Relaxed surfaces of RbCs4NbBiO3 (Cmc21)

Miller indices refer to the conventional cell with roughly a = 11.3 Å, b = 17.3 Å, c = 8.0 Å. A slab's termination, or an adsorbate's site, needn't be the most stable one. Unless it was free, the lattice is the bulk crystal's, which may come from another functional.

A (110) slab (4 Bi, 16 Cs, 4 Nb, 12 O and 4 Rb atoms), relaxed in r2SCAN+rVV10 with the first 24 atoms held:
40
Lattice="7.9788 0 0 0 10.3125 0 0 0 35.3873" pbc="T T F"
Rb 6.655 2.626 12.623
O 5.089 0.193 12.797
O 1.099 6.061 13.11
Rb 2.666 3.628 13.284
Cs 3.006 8.883 14.414
Bi 5.486 5.716 14.662
Nb 0.363 5.896 14.78
Cs 7.044 9.706 14.863
O 1.099 4.426 15.589
O 0.766 7.393 15.768
Cs 3.055 2.841 17.137
Cs 6.996 3.578 17.717
Cs 3.006 6.735 17.67
Cs 7.044 7.471 18.25
O 4.756 2.92 19.62
O 5.089 5.887 19.798
Cs 3.055 0.607 20.525
Nb 4.352 4.417 20.607
Bi 1.496 4.596 20.726
Cs 6.996 1.43 20.973
Rb 6.655 6.685 22.103
O 5.089 4.252 22.277
O 1.099 10.119 22.59
Rb 2.666 7.687 22.764
Cs 6.78 0.329 8.508
Cs 2.991 2.932 8.588
O 4.793 9.137 10.199
O 4.94 1.779 10.313
Cs 2.826 7.028 10.781
Nb 4.282 0.295 11.163
Bi 1.437 0.447 11.383
Cs 6.913 7.558 11.436
Cs 2.924 2.755 23.951
Bi 5.426 9.865 24.004
Nb 0.293 10.017 24.224
Cs 6.816 3.285 24.607
O 0.95 8.533 25.075
O 0.804 1.175 25.188
Cs 6.981 7.38 26.8
Cs 2.791 9.984 26.879

A (111) slab (4 Bi, 16 Cs, 4 Nb, 12 O and 4 Rb atoms), relaxed in r2SCAN+rVV10 with the first 16 atoms held:
40
Lattice="10.3125 0 0 4.0587 12.3909 0 0 0 27.9697" pbc="T T F"
O 11.451 3.704 11.709
Nb 9.955 2.689 12.036
O 8.484 3.782 12.079
Rb 10.743 12.343 12.135
Cs 10.794 6.602 12.198
O 6.978 9.22 12.281
O 9.946 9.571 12.421
Cs 6.9 6.226 12.578
Cs 5.488 11.698 13.123
O 10.119 1.886 13.675
Cs 2.629 4.111 14.295
Rb 7.687 3.027 14.761
Cs 11.53 9.646 14.914
Bi 4.596 0.714 15.18
Cs 7.636 9.207 15.22
Bi 9.775 5.897 16.032
Cs 6.868 11.492 8.104
Rb 11.037 10.814 8.628
Cs 11.513 4.561 8.807
Cs 7.389 3.981 9.152
Bi 8.643 7.847 9.158
Bi 9.837 0.73 9.928
Cs 4.752 8.712 10.342
O 8.417 11.403 10.641
Cs 3.435 1.847 11.11
Nb 8.488 9.676 11.32
Cs 0.667 1.556 16.468
O 4.355 4.246 17.142
Cs 3.546 7.147 17.131
Nb 4.433 2.441 17.503
O 11.606 8.769 17.749
Nb 10.042 7.877 18.12
O 8.73 9.177 18.111
O 2.895 1.954 18.384
Cs 10.913 11.624 18.388
O 5.926 2.158 18.5
Rb 7.008 4.764 18.483
Cs 6.987 11.336 18.801
Cs 11.772 4.496 19.349
O 10.182 6.909 19.634

A (010) slab (4 Bi, 16 Cs, 4 Nb, 12 O and 4 Rb atoms), relaxed in r2SCAN+rVV10:
40
Lattice="7.9788 0 0 0 11.3572 0 0 0 32.3959" pbc="T T F"
Rb 2.685 0 8.396
Cs 3.037 3.626 9.655
Cs 3.037 7.731 9.655
O 1.148 1.488 10.264
O 1.148 9.869 10.264
Cs 6.985 3.681 10.512
Cs 6.985 7.677 10.512
Bi 5.502 0 10.822
Nb 0.372 0 11.014
O 4.744 5.679 10.977
O 0.763 0 12.805
Nb 4.36 5.679 12.784
Bi 1.505 5.679 13.043
Cs 2.999 1.956 13.241
Cs 2.999 9.401 13.241
O 5.104 4.199 13.561
O 5.104 7.159 13.561
Cs 7.029 2.039 14.148
Cs 7.029 9.318 14.148
Rb 6.61 5.679 15.545
Rb 2.621 5.679 16.851
Cs 3.039 2.039 18.248
Cs 3.039 9.318 18.248
O 1.114 4.199 18.835
O 1.114 7.159 18.835
Cs 6.988 1.956 19.155
Cs 6.988 9.401 19.155
Bi 5.494 5.679 19.353
O 4.752 0 19.591
Nb 0.371 5.679 19.612
Nb 4.362 0 21.382
O 0.755 5.679 21.419
Bi 1.513 0 21.573
Cs 2.995 3.681 21.883
Cs 2.995 7.677 21.883
O 5.138 1.488 22.132
O 5.138 9.869 22.132
Cs 7.027 3.626 22.741
Cs 7.027 7.731 22.741
Rb 6.674 0 24

A (151) slab (8 Bi, 32 Cs, 8 Nb, 24 O and 8 Rb atoms), relaxed in r2SCAN+rVV10 with the first 50 atoms held:
80
Lattice="13.8797 0 0 -4.5267 18.4526 0 0 0 32.3398" pbc="T T F"
O 0.446 2.352 12.305
Cs 5.909 3.712 12.498
Cs 11.431 2.447 12.887
Nb 4.438 9.634 13.031
O 5.229 11.287 13.018
O 2.876 3.862 13.102
Cs 8.262 10.704 13.235
O 11.146 9.842 13.344
Cs 9.101 5.695 13.544
Bi -0.86 6.546 13.876
Cs 5.877 14.022 13.93
Cs -2.426 12.687 14.281
Rb -1.472 18.343 14.552
Cs 3.524 6.158 14.844
Nb 11.378 8.713 14.776
O 4.206 9.089 14.771
Bi 1.493 13.442 14.796
Rb 0.761 3.338 15.013
Cs 9.197 16.085 15.018
O -1.787 15.552 15.267
O 9.739 8.127 15.351
Cs 1.322 9.486 15.544
Cs 6.844 8.222 15.932
O -1.71 9.637 16.147
Nb -0.149 15.409 16.076
O 0.643 17.062 16.064
Cs 3.676 16.479 16.281
O 6.559 15.616 16.39
Cs 4.514 11.47 16.59
Bi 8.433 12.321 16.922
Cs 5.817 1.344 16.975
Cs 11.394 0.009 17.327
Rb 12.347 5.665 17.598
Bi 1.433 0.764 17.841
Nb 6.791 14.488 17.822
O -0.38 14.864 17.816
Cs -1.063 11.933 17.89
Cs 9.137 3.407 18.063
Rb 10.054 9.112 18.059
O 12.033 2.874 18.313
O 5.153 13.901 18.397
Cs -3.264 15.261 18.589
Cs 2.257 13.997 18.978
Nb -0.209 2.731 19.122
O 0.583 4.384 19.109
O 7.583 15.411 19.193
Cs 3.616 3.801 19.327
O 6.499 2.939 19.435
Cs -0.072 17.245 19.635
Bi 3.846 18.095 19.968
Cs 4.548 3.158 8.551
Rb 7.42 6.43 8.815
Bi 10.592 1.784 9.096
O 7.212 3.856 9.609
Cs -0.913 4.587 9.895
Cs 13.833 0.013 10.192
Nb 8.923 3.719 10.288
O 2.029 3.952 10.251
O 9.666 5.422 10.282
Cs 10.454 8.038 10.902
Cs 7.646 0.201 11.098
Bi 3.753 0.628 11.127
Cs 2.39 6.665 11.16
Rb 3.098 12.524 11.616
Nb 2.125 2.873 11.741
Bi 6.153 7.666 11.941
O 8.732 3.211 12.044
Cs -0.057 10.146 11.975
O 2.788 9.767 12.226
O -0.442 2.13 20.843
Nb 6.792 1.825 20.86
Cs 8.36 17.683 20.9
Cs 0.588 6.529 21.027
Rb 5.504 14.886 21.034
Cs 7.1 5.52 21.309
O 5.181 1.185 21.505
Cs 10.657 2.55 21.949
O 7.725 2.811 22.071
Cs 2.271 1.508 22.212
Rb 1.756 17.753 23.35

A (310) slab (6 Bi, 24 Cs, 6 Nb, 18 O and 6 Rb atoms), relaxed in r2SCAN+rVV10 with the first 36 atoms held:
60
Lattice="7.9788 0 0 0 26.4416 0 0 0 32.3454" pbc="T T F"
Rb 2.666 1.806 12.604
Bi 5.486 4.249 13.142
Cs 3.055 20.835 13.052
Nb 0.363 4.459 13.188
Cs 6.996 21.764 13.176
O 5.089 24.866 13.381
O 0.766 6.211 13.573
O 5.089 15.877 14.178
O 1.099 3.377 14.47
O 4.756 13.043 15.075
O 1.099 20.829 15.267
Nb 4.352 14.794 15.46
Bi 1.496 15.004 15.506
Cs 3.006 23.931 15.472
Cs 3.006 6.279 15.585
Cs 7.044 24.86 15.596
Cs 7.044 7.174 15.862
Rb 6.655 17.448 16.044
Rb 2.666 18.62 16.302
Cs 3.055 2.453 16.483
Cs 3.055 11.208 16.749
Cs 6.996 3.348 16.761
Bi 5.486 21.064 16.839
Cs 6.996 12.137 16.873
Nb 0.363 21.274 16.885
O 5.089 15.239 17.078
O 0.766 23.025 17.27
O 5.089 6.25 17.875
O 1.099 20.191 18.167
O 4.756 3.416 18.773
O 1.099 11.202 18.964
Nb 4.352 5.168 19.158
Bi 1.496 5.378 19.204
Cs 3.006 14.304 19.17
Cs 7.044 15.233 19.294
Rb 6.655 7.821 19.741
Cs 3.031 26.398 8.636
Cs 6.765 23.415 9.317
Cs 7.138 4.035 9.457
O 4.937 25.409 10.481
Cs 2.808 6.446 11.364
O 4.81 22.629 11.476
O 1.086 4.018 11.56
Nb 4.279 24.344 11.824
Bi 1.447 24.6 11.98
Rb 6.617 0.575 12.108
Cs 3.131 16.261 12.104
Cs 6.817 13.721 12.994
Cs 2.828 22.348 19.351
Rb 2.627 9.052 20.237
Cs 7.12 19.807 20.241
Bi 5.436 11.468 20.365
Nb 0.289 11.724 20.521
O 5.075 5.609 20.785
O 0.82 13.439 20.87
Cs 6.797 3.181 20.981
O 0.947 10.659 21.865
Cs 3.148 5.592 22.888
Cs 2.775 12.654 23.029
Cs 7.021 9.67 23.71

A (310) slab (10 Bi, 40 Cs, 10 Nb, 30 O and 10 Rb atoms), relaxed in r2SCAN+rVV10 with the first 40 atoms held:
100
Lattice="7.9788 0 0 0 26.4416 0 0 0 39.7402" pbc="T T F"
Rb 2.666 18.62 16.302
Cs 3.055 2.453 16.483
Cs 3.055 11.208 16.749
Cs 6.996 3.348 16.761
Bi 5.486 21.064 16.839
Cs 6.996 12.137 16.873
Nb 0.363 21.274 16.885
O 5.089 15.239 17.078
O 0.766 23.025 17.27
O 5.089 6.25 17.875
O 1.099 20.191 18.167
O 4.756 3.416 18.773
O 1.099 11.202 18.964
Nb 4.352 5.168 19.158
Bi 1.496 5.378 19.204
Cs 3.006 14.304 19.17
Cs 7.044 15.233 19.294
Cs 3.006 23.094 19.282
Cs 7.044 23.989 19.559
Rb 6.655 7.821 19.741
Rb 2.666 8.994 19.999
Cs 3.055 19.268 20.181
Cs 3.055 1.581 20.447
Bi 5.486 11.437 20.536
Cs 6.996 20.163 20.458
Cs 6.996 2.51 20.57
Nb 0.363 11.647 20.582
O 5.089 5.612 20.776
O 0.766 13.399 20.968
O 5.089 23.065 21.573
O 1.099 10.565 21.865
O 4.756 20.231 22.47
O 1.099 1.575 22.662
Cs 3.006 4.677 22.867
Nb 4.352 21.982 22.855
Bi 1.496 22.192 22.901
Cs 7.044 5.606 22.991
Cs 3.006 13.467 22.98
Cs 7.044 14.362 23.257
Rb 6.655 24.636 23.439
Cs 2.994 26.315 8.78
Cs 6.985 4.12 9.585
Cs 6.611 23.728 9.778
O 4.889 25.807 10.855
Cs 2.643 6.406 11.559
O 0.933 3.975 11.664
Bi 1.456 24.554 12.075
Cs 2.979 16.303 12.173
Nb 4.249 24.932 12.335
Rb 6.844 0.935 12.53
Rb 2.833 1.864 12.537
O 5.15 23.339 12.524
Cs 6.74 13.604 13.043
Cs 7.212 21.229 13.048
Bi 5.432 4.43 13.294
Cs 3.241 21.206 13.263
Nb 0.285 4.236 13.359
O 4.622 25.983 13.788
O 0.983 5.804 14.005
O 4.941 15.715 14.148
O 0.832 2.806 14.374
O 4.791 12.976 15.217
Cs 6.836 24.553 15.222
O 1.079 20.797 15.263
Nb 4.277 14.703 15.528
Cs 7.041 7.219 15.64
Cs 3.141 6.594 15.682
Bi 1.443 14.964 15.667
Rb 6.631 17.39 15.668
Cs 2.876 24.336 15.759
Cs 6.865 18.92 23.981
Bi 5.433 1.85 24.073
Cs 3.052 9.595 24.1
Cs 7.131 10.221 24.058
Rb 2.641 25.866 24.072
Nb 0.288 2.112 24.212
O 0.802 3.839 24.523
Cs 2.846 18.703 24.518
O 5.069 22.459 24.477
O 4.821 14.008 25.366
O 0.952 1.1 25.592
O 4.973 11.011 25.735
O 0.632 17.274 25.952
Bi 1.442 12.385 26.447
Nb 4.275 12.578 26.381
Cs 7.23 22.05 26.477
Cs 2.751 3.21 26.697
Cs 3.222 22.027 26.692
Rb 6.823 14.951 27.204
Rb 2.855 15.879 27.21
O 1.16 19.917 27.216
Nb 0.259 18.324 27.405
Cs 6.969 0.512 27.567
Bi 5.445 18.702 27.665
O 4.922 12.839 28.076
Cs 6.633 10.409 28.181
O 0.9 17.45 28.886
Cs 2.622 19.528 29.962
Cs 2.995 12.694 30.155
Cs 6.983 16.941 30.96

A (131) slab (6 Bi, 24 Cs, 6 Nb, 18 O and 6 Rb atoms), relaxed in r2SCAN+rVV10 with the first 37 atoms held:
60
Lattice="13.0387 0 0 -0.0638 13.8795 0 0 0 32.1789" pbc="T T F"
Cs 10.988 3.467 12.5
Cs 9.57 11.763 12.531
O 4.878 13.456 12.505
Cs 6.18 7.999 13.01
Cs 4.885 2.471 13.093
Bi 10.202 7.847 13.207
O 6.171 11.032 13.632
Cs 12.756 0.154 14.04
Rb 1.972 10.835 14.115
O 12.128 11.136 14.159
Cs 7.879 4.815 14.491
Nb 11.808 9.496 14.912
Bi 8.647 0.9 15.013
O 11.967 2.789 15.265
O 0.383 8.712 15.286
Cs 12.818 5.676 15.36
Rb 5.206 13.143 15.368
Cs 8 10.393 15.863
Nb 10.537 2.55 16.394
O 10.871 9.724 16.476
Cs 1.478 2.492 16.841
O 9.824 4.185 16.816
Cs 2.832 8.076 16.811
Cs 11.063 12.608 17.321
Cs 9.768 7.081 17.403
Bi 2.046 12.456 17.517
O 11.118 1.761 17.943
Rb 6.918 1.564 18.425
Cs 4.599 4.763 18.351
O 4.036 1.866 18.469
Cs 12.762 9.424 18.801
Nb 3.715 0.226 19.222
Bi 0.491 5.509 19.323
O 3.811 7.398 19.575
O 5.265 13.321 19.596
Rb 10.152 3.872 19.679
Cs 4.661 10.285 19.671
Cs 5.175 6.776 7.776
Cs 5.949 13.035 8.314
Bi 5.232 3.125 9.206
Cs 7.779 9.414 9.815
O 7.136 6.485 9.892
Rb 9.957 6.148 9.964
Cs 2.72 0.2 10.453
Bi 3.924 10.179 10.556
Nb 6.799 4.884 10.765
Cs 8.063 1.153 11.047
O 7.124 12.152 10.96
O 8.408 4.149 11.283
Cs 3.008 5.969 11.42
Nb 5.662 11.852 12.065
O 5.825 5.214 12.288
Cs 12.954 1.172 20.161
O 2.71 0.47 20.748
Nb 2.371 7.177 20.674
O 1.612 8.82 21.072
Cs 3.052 3.366 21.824
Cs 1.669 11.691 21.773
O 2.69 6.252 22.202
Rb 0.001 6.991 22.939

A (121) slab (8 Bi, 32 Cs, 8 Nb, 24 O and 8 Rb atoms), relaxed in r2SCAN+rVV10 with the first 51 atoms held:
80
Lattice="13.8797 0 0 4.7065 21.6079 0 0 0 31.2958" pbc="T T F"
O 8.793 8.052 12.314
O 14.326 6.934 12.433
Cs 13.747 18.271 12.368
O 2.74 0.921 12.896
Cs 13.724 1.51 12.895
Cs 11.431 6.774 13
Bi 17.666 18.902 13.029
Cs 5.909 8.085 13.182
Rb 3.054 3.753 13.428
Cs 16.041 11.519 13.392
Nb 4.378 0.45 13.568
Cs 10.463 12.877 13.637
Cs 8.17 18.141 13.742
O 2.876 7.965 13.793
O 11.086 0.505 13.94
Cs 8.202 1.333 14.206
Bi 6.08 11.986 14.177
O 5.17 1.953 14.256
Nb 16.024 20.485 14.761
O 8.853 20.828 14.915
Cs 9.101 9.44 14.969
O 14.386 19.71 15.034
Rb 14.641 6.682 15.303
O 16.679 13.698 15.497
Cs 13.784 14.287 15.496
Bi 13.019 10.07 15.63
Cs 11.491 19.551 15.601
Cs 5.969 20.861 15.783
Cs 11.394 2.688 15.993
Rb 16.994 16.53 16.029
Cs 5.817 4.046 16.238
Nb 4.438 13.227 16.169
Cs 3.524 9.31 16.343
O 16.816 20.742 16.394
O 11.146 13.282 16.541
Bi 1.433 3.154 16.778
Cs 8.262 14.109 16.807
O 5.229 14.73 16.857
Nb 11.378 11.654 17.362
O 4.206 11.997 17.516
Cs 4.454 0.608 17.57
O 9.739 10.879 17.635
Rb 14.701 19.459 17.904
O 12.033 4.867 18.098
Cs 9.137 5.456 18.097
Bi 8.373 1.239 18.231
Cs 6.844 10.72 18.202
Cs 15.202 12.03 18.384
Rb 12.347 7.698 18.629
Nb 13.671 4.395 18.77
Cs 12.757 0.479 18.944
Cs 7.838 9.017 7.34
Cs 14.864 8.807 8.511
Bi 10.953 8.011 9.217
Cs 13.682 5.226 10.026
O 7.586 9.771 10.111
Cs 4.601 10.134 10.225
Bi 3.689 6.269 10.381
Cs 7.178 21.063 10.358
Cs 7.836 5.56 10.637
Nb 9.14 9.275 10.994
Rb 7.714 12.5 10.965
Cs 10.284 0.199 11.071
O 15.689 9.416 11.33
Cs 12.847 10.342 11.629
Bi 10.784 20.698 11.741
O 9.848 10.769 11.796
Nb 2.06 7.77 12.156
O 12.234 11.793 18.964
O 6.407 4.508 19.061
O 14.498 5.915 19.325
Cs 3.65 5.659 19.407
Nb 6.706 2.894 19.884
O 13.438 3.15 20.111
O 5.119 1.998 20.196
Rb 10.333 10.958 20.643
Cs 2.267 2.094 20.849
Cs 10.547 3.243 21.167
O 7.655 2.977 21.425
Rb 6.849 0.146 21.676

A (041) slab (6 Bi, 24 Cs, 6 Nb, 18 O and 6 Rb atoms), relaxed in r2SCAN+rVV10 with the first 31 atoms held:
60
Lattice="11.3572 0 0 -5.6786 18.1313 0 0 0 30.8955" pbc="T T F"
O 1.485 2.747 12.683
O 9.872 2.747 12.683
O 5.679 6.422 13.571
Cs 3.65 4.245 14.025
Cs 7.708 4.245 14.025
O 0 10.699 14.046
Bi 5.679 11.529 14.045
Bi 0 6.877 14.266
Rb 5.679 17.257 14.292
Cs -1.95 12.907 14.671
Cs 1.95 12.907 14.671
Rb 0 3.207 15.129
Cs 3.728 8.157 15.074
Cs 7.629 8.157 15.074
O -4.194 14.96 15.251
O 4.194 14.96 15.251
Nb 0 9.492 15.433
Nb 5.679 13.941 15.59
Cs -2.029 16.904 15.766
Cs 2.029 16.904 15.766
O -1.485 9.769 16.471
O 1.485 9.769 16.471
O 5.679 13.444 17.36
Bi 0 0.42 17.833
Cs 3.65 11.267 17.813
Cs 7.708 11.267 17.813
O 0 17.721 17.834
Rb 0 6.148 18.08
Bi 0 13.899 18.055
Cs 3.728 1.798 18.459
Cs 7.629 1.798 18.459
Cs 2.208 2.896 8.402
Cs 9.149 2.896 8.402
O 0 3.883 10.232
Bi 0 0.132 10.301
Bi 5.679 4.285 10.474
Rb 5.679 10.142 10.595
Cs 1.981 5.991 10.833
Cs 9.376 5.991 10.833
O 4.197 7.892 11.477
O 7.16 7.892 11.477
Nb 0 2.611 11.603
Cs 3.527 0.843 11.693
Cs 7.83 0.843 11.693
Nb 5.679 6.848 11.794
Cs -2.064 9.889 11.997
Cs 2.064 9.889 11.997
O 1.475 3.782 18.898
O 9.883 3.782 18.898
Rb 0 10.393 18.876
Cs -3.73 15.196 18.892
Cs 3.73 15.196 18.892
Nb 0 16.519 19.21
Nb 0 2.815 19.357
O -1.502 16.755 20.233
O 1.502 16.755 20.233
O 0 2.19 21.091
Cs 2.077 0.299 21.689
Cs 9.281 0.299 21.689
Rb 0 14.713 22.03

A (061) slab (8 Bi, 32 Cs, 8 Nb, 24 O and 8 Rb atoms), relaxed in r2SCAN+rVV10 with the first 50 atoms held:
80
Lattice="11.3572 0 0 -5.6786 25.4371 0 0 0 31.2906" pbc="T T F"
O 1.485 1.052 12.65
O 9.872 1.052 12.65
Bi 5.679 9.939 12.688
O 0 9.117 12.814
O 5.679 4.818 12.981
Cs -1.95 11.394 13.102
Cs 1.95 11.394 13.102
O 4.194 13.511 13.371
O 7.163 13.511 13.371
Bi 0 5.371 13.6
Cs -2.029 15.51 13.59
Cs 2.029 15.51 13.59
Cs 3.65 2.732 13.753
Cs 7.708 2.732 13.753
Nb 5.679 12.553 13.857
Cs 3.728 6.757 14.208
Cs 7.629 6.757 14.208
Nb 0 8.131 14.365
Rb 5.679 23.147 14.78
Rb 0 1.87 15
O -1.485 8.56 15.35
O 1.485 8.56 15.35
Bi 5.679 17.447 15.388
O 0 16.625 15.514
O 5.679 12.326 15.681
Cs -1.95 18.902 15.803
Cs 1.95 18.902 15.803
O -4.194 21.019 16.071
O 4.194 21.019 16.071
Bi 0 12.879 16.301
Cs -2.029 23.018 16.29
Cs 2.029 23.018 16.29
Cs 3.65 10.24 16.453
Cs 7.708 10.24 16.453
Nb 5.679 20.061 16.557
Cs 3.728 14.265 16.908
Cs 7.629 14.265 16.908
Nb 0 15.639 17.065
Rb 0 5.218 17.48
Rb 0 9.379 17.7
O -1.485 16.068 18.05
O 1.485 16.068 18.05
Bi 5.679 24.955 18.089
O 0 24.133 18.214
O 5.679 19.834 18.381
Cs 3.728 0.973 18.503
Cs 7.629 0.973 18.503
O 1.485 3.09 18.771
O 9.872 3.09 18.771
Bi 0 20.387 19.001
Cs 2.211 0.549 8.398
Cs 9.146 0.549 8.398
Rb 5.679 8.025 9.466
O 0 1.803 10.055
Bi 5.679 2.235 10.24
Cs 1.982 3.977 10.335
Cs 9.376 3.977 10.335
O 4.197 5.951 10.689
O 7.16 5.951 10.689
Bi 5.679 23.543 10.691
Cs 2.057 8 10.901
Cs 9.3 8 10.901
Nb 5.679 4.966 11.159
Nb 0 0.754 11.603
Cs -2.151 24.454 11.962
Cs 2.151 24.454 11.962
Rb 5.679 15.617 12.161
Cs -3.63 17.78 19.152
Cs 3.63 17.78 19.152
Nb 0 2.16 19.294
Cs -3.731 21.8 19.637
Cs 3.731 21.8 19.637
Nb 0 23.151 19.754
Rb 0 16.842 20.346
O -1.502 23.54 20.73
O 1.502 23.54 20.73
O 0 1.733 21.081
Cs -3.591 25.399 21.931
Cs 3.591 25.399 21.931
Rb 0 21.768 22.804

A (021) slab (4 Bi, 16 Cs, 4 Nb, 12 O and 4 Rb atoms), relaxed in r2SCAN+rVV10 with the first 17 atoms held:
40
Lattice="11.3572 0 0 -5.6786 11.7372 0 0 0 28.9118" pbc="T T F"
O -1.485 6.208 12.406
O 1.485 6.208 12.406
Rb 0 2.261 12.76
Nb 5.679 10.441 12.919
O -4.194 11.515 12.927
O 4.194 11.515 12.927
Cs 3.65 1.451 14.042
Cs 7.708 1.451 14.042
Cs 3.65 7.193 14.159
Cs 7.708 7.193 14.159
O 5.679 9.399 14.433
Rb 0 5.854 14.87
Bi 0 9.606 15.238
O 5.679 1.557 16.263
Cs -3.728 10.557 16.415
Cs 3.728 10.557 16.415
Bi 0 2.344 16.529
Cs -2.226 7.801 8.444
Cs 2.226 7.801 8.444
Bi 0 4.556 9.285
O 0 8.114 10.481
Cs 3.531 4.764 10.841
Cs 7.826 4.764 10.841
Bi 5.679 8.41 10.845
Nb 0 6.455 11.346
Cs -1.986 9.946 11.713
Cs 1.986 9.946 11.713
Nb 0 11.729 17.208
Cs 3.69 3.766 17.499
Cs 7.667 3.766 17.499
O -1.475 11.672 18.3
O 1.475 11.672 18.3
O -1.47 5.281 18.483
O 1.47 5.281 18.483
Nb 0 4.21 18.648
Rb 0 7.667 18.593
Cs 2.017 1.151 20.068
Cs 9.34 1.151 20.068
O 0 3.148 20.142
Rb 0 11.313 20.691

A (131) slab (6 Bi, 24 Cs, 6 Nb, 18 O and 6 Rb atoms), relaxed in r2SCAN+rVV10 with the first 23 atoms held:
60
Lattice="13.0387 0 0 -0.0638 13.8795 0 0 0 29.3854" pbc="T T F"
Cs 4.599 4.763 12.5
Rb 6.918 1.564 12.575
O 4.036 1.866 12.618
Cs 12.762 9.424 12.951
Nb 3.715 0.226 13.372
Bi 0.491 5.509 13.473
O 3.811 7.398 13.725
O 5.265 13.321 13.746
Rb 10.152 3.872 13.828
Cs 4.661 10.285 13.82
Cs 12.947 1.122 14.323
O 2.778 0.453 14.936
Nb 2.38 7.16 14.854
Cs 6.36 7.101 15.301
O 1.668 8.795 15.276
Cs 7.714 12.685 15.271
Cs 2.97 3.338 15.781
Cs 1.611 11.69 15.863
Bi 6.992 3.186 15.977
O 2.961 6.371 16.403
Cs 9.482 9.373 16.811
Rb 11.8 6.173 16.885
O 8.918 6.475 16.929
Cs 8.916 11.145 7.403
Cs 8.114 4.4 8.448
O 11.5 10.874 8.434
Cs 12.648 13.452 8.475
Bi 8.585 0.687 9.239
Nb 11.611 9.317 9.416
Cs 12.444 5.423 9.646
O 0.1 8.32 9.621
O 12.112 2.232 9.853
Rb 5.35 12.767 10.022
Nb 10.493 2.252 10.7
Cs 2.667 8.365 10.686
Cs 1.777 2.448 10.753
O 9.914 4.006 10.824
O 10.642 9.406 10.968
Cs 9.256 7.073 11.612
Cs 10.522 12.29 11.618
Bi 1.989 12.476 11.723
O 10.666 1.582 12.403
Cs 4.76 0.16 17.109
Nb 8.534 4.879 17.736
Bi 5.46 10.133 17.674
Cs 10.189 1.179 17.773
O 10.128 4.068 18.145
Rb 2.069 8.525 18.095
O 7.947 13.134 18.151
Cs 4.754 5.793 18.699
Nb 6.965 12.014 19.239
O 7.562 5.153 19.265
Bi 11.933 8.546 19.695
Cs 6.885 1.94 19.934
O 5.743 13.099 20.082
Cs 8.046 8.131 20.258
O 8.045 11.103 20.374
Rb 3.423 11.831 20.585
Cs 11.312 4.954 20.68
Cs 10.726 11.751 20.949

A (131) slab (10 Bi, 40 Cs, 10 Nb, 30 O and 10 Rb atoms), relaxed in r2SCAN+rVV10 with the first 23 atoms held:
100
Lattice="13.0387 0 0 -0.0638 13.8795 0 0 0 38.006" pbc="T T F"
Cs 9.482 9.373 16.811
Rb 11.8 6.173 16.885
O 8.918 6.475 16.929
Cs 4.669 0.154 17.261
Nb 8.598 4.835 17.682
Bi 5.373 10.118 17.783
O 8.693 12.007 18.035
Cs 9.608 1.015 18.131
O 10.211 4.051 18.056
Rb 1.996 8.481 18.138
Cs 4.79 5.732 18.633
O 7.661 5.062 19.246
Nb 7.263 11.769 19.164
Cs 12.661 3.415 19.581
Cs 11.243 11.711 19.611
O 6.55 13.404 19.586
Cs 7.853 7.947 20.091
Cs 6.558 2.419 20.173
Bi 11.874 7.795 20.288
O 7.844 10.98 20.713
Cs 1.389 0.102 21.121
Rb 3.644 10.782 21.195
O 0.762 11.084 21.239
Cs 9.07 11.225 7.177
Cs 8.133 4.311 8.192
O 11.561 10.893 8.411
Cs 12.649 13.474 8.576
Bi 8.667 0.667 9.096
Nb 11.634 9.318 9.369
O 0.093 8.279 9.595
Cs 12.412 5.427 9.782
O 12.109 2.069 10.415
Cs 1.981 2.372 10.465
Rb 5.669 12.526 10.471
O 9.837 4.069 10.602
Cs 2.653 8.523 10.599
Nb 10.317 2.288 10.761
O 10.602 9.371 10.882
Cs 8.762 7.303 11.147
Cs 10.498 12.201 11.576
Bi 1.976 12.473 11.66
Rb 7.045 1.713 12.548
O 10.036 1.798 12.506
Cs 4.468 4.826 12.459
O 3.889 1.924 12.634
Cs 12.63 9.174 12.994
Nb 3.758 0.207 13.276
O 5.38 13.323 13.305
Cs 12.786 1.393 13.536
Bi 0.546 5.379 13.513
O 3.791 7.435 13.663
Rb 9.918 4.255 13.761
Cs 4.485 10.284 13.915
Nb 2.397 7.137 14.822
O 3.007 0.257 14.946
Cs 7.67 12.793 15.212
O 1.647 8.747 15.284
Cs 6.255 7.096 15.369
Cs 2.923 3.205 15.696
Cs 1.354 11.788 15.685
Bi 6.94 3.205 16.015
O 3.08 6.374 16.343
Cs 9.574 4.743 21.557
Bi 10.499 0.832 21.949
Nb 0.369 9.491 22.055
O 0.718 2.789 22.213
Rb 6.894 13.256 22.436
Cs 1.295 5.747 22.614
O 1.95 8.745 22.595
Cs 9.616 10.367 22.925
Nb 12.349 2.491 23.35
O 12.397 9.799 23.56
Cs 3.154 2.495 23.809
O 11.623 4.107 23.799
O 6.269 1.461 24.333
Cs 4.489 8.3 24.313
Cs 12.713 12.615 24.534
Bi 3.725 12.4 24.802
O 13.016 1.679 24.856
Cs 10.805 6.735 24.877
Rb 8.967 1.601 25.254
Cs 6.079 4.373 25.362
Nb 5.591 0.543 25.767
Cs 1.187 9.289 25.771
Bi 2.281 5.492 26.375
Rb 12.17 3.649 26.688
O 6.953 13.717 26.683
O 4.665 1.765 26.767
Cs 6.756 10.785 26.831
Cs 1.902 1.247 27.185
O 4.544 8.627 27.325
Bi 8.937 4.569 27.821
Nb 3.476 7.372 28.161
Cs 3.165 10.955 28.824
O 2.09 8.335 28.888
Cs 4.899 3.713 29.049
Cs 8.315 0.923 29.062
Rb 12.822 6.893 29.181
Cs 7.154 7.472 29.336
O 4.484 6.502 29.393
